Relaxed structures from a DFT study of the aqueous cleavage of the Si-O bond of Si(OH)2F-OSi(OH)3 (a cluster model of SiO2) by OH⁻; 4 further explicit waters

They can include metastable forms and fragments. Learned potentials proposed many of the starting structures.

The reactants' complex (1 F, 14 H, 11 O and 2 Si atoms, charge -1, singlet), relaxed in B3LYP-D4 in a continuum of water:
28
pbc="F F F"
O -3.429 -1.277 -1.129
Si -2.039 -0.469 -0.803
O -2.238 1.076 -1.277
O -0.848 -1.163 -1.681
O -1.718 -0.564 0.787
Si -0.622 -0.661 2.008
O 0.704 -1.415 1.602
O -0.437 0.819 2.683
F -1.443 -1.463 3.162
O 1.438 0.488 -1.96
O 1.32 2.372 1.345
O 0.54 -3.031 -0.439
O 2.583 0.043 0.515
O 0.003 2.596 -1.11
H -4.231 -1.037 -0.641
H -1.466 1.696 -1.206
H -0.367 -1.945 -1.274
H 0.62 -2.473 0.403
H 0.196 1.438 2.226
H 0.675 -0.13 -1.953
H 0.844 2.594 0.514
H 1.929 1.645 1.078
H 0.032 -3.816 -0.184
H 1.929 0.281 -1.13
H 3.458 -0.326 0.702
H 1.909 -0.564 0.964
H 0.601 1.909 -1.518
H 0.058 3.377 -1.682

The products' complex (1 F, 14 H, 11 O and 2 Si atoms, charge -1, singlet), relaxed in B3LYP-D4 in a continuum of water:
28
pbc="F F F"
O 0.484 0.116 3.97
Si 0.003 0.242 2.407
O -1.095 1.45 2.314
O 1.375 0.534 1.587
O -0.676 -1.174 1.907
Si 0.87 -1.707 -1.184
O 0.754 -2.69 0.118
O -0.612 -1.758 -1.926
F 1.885 -2.51 -2.163
O 1.384 -0.238 -0.904
O 3.818 0.633 -1.616
O -2.198 1.706 -0.139
O -0.057 1.819 -1.744
O -2.579 -1.023 0.039
H -0.198 0.019 4.65
H -1.535 1.613 1.44
H 1.409 0.246 0.618
H 0.293 -2.279 0.887
H -0.763 -1.139 -2.658
H -1.465 -1.126 1.293
H 2.916 0.287 -1.377
H 3.884 0.505 -2.573
H -2.836 2.401 -0.36
H -1.43 1.813 -0.77
H 0.481 2.608 -1.585
H 0.51 1.049 -1.439
H -2.589 -0.046 -0.09
H -2.033 -1.353 -0.705

An intermediate (1 F, 14 H, 11 O and 2 Si atoms, charge -1, singlet), relaxed in B3LYP-D4 in a continuum of water:
28
pbc="F F F"
O 1.596 1.415 1.087
Si 1.616 -0.005 0.236
O 2.756 0.089 -0.939
O 2.086 -1.172 1.292
O 0.188 -0.291 -0.398
Si -1.414 -0.583 -0.857
O -1.803 1.06 -0.732
O -1.669 -1.605 0.466
F -3.08 -0.89 -1.359
O 1.678 -0.993 -3.193
O -0.898 -1.216 -2.339
O -0.114 3.083 -0.16
O -0.176 -1.608 2.773
O 0.092 1.105 3.429
H 1.056 2.125 0.647
H 2.465 -0.312 -1.799
H -0.764 -1.616 1.979
H -2.722 1.263 -0.958
H -2.568 -1.96 0.512
H 0.736 -1.109 -2.903
H -1.616 -1.496 -2.924
H -0.756 2.37 -0.419
H 0.227 3.434 -0.997
H 1.364 -1.441 1.915
H -0.208 -0.68 3.101
H 1.994 -1.888 -3.389
H -0.71 1.633 3.296
H 0.646 1.287 2.634
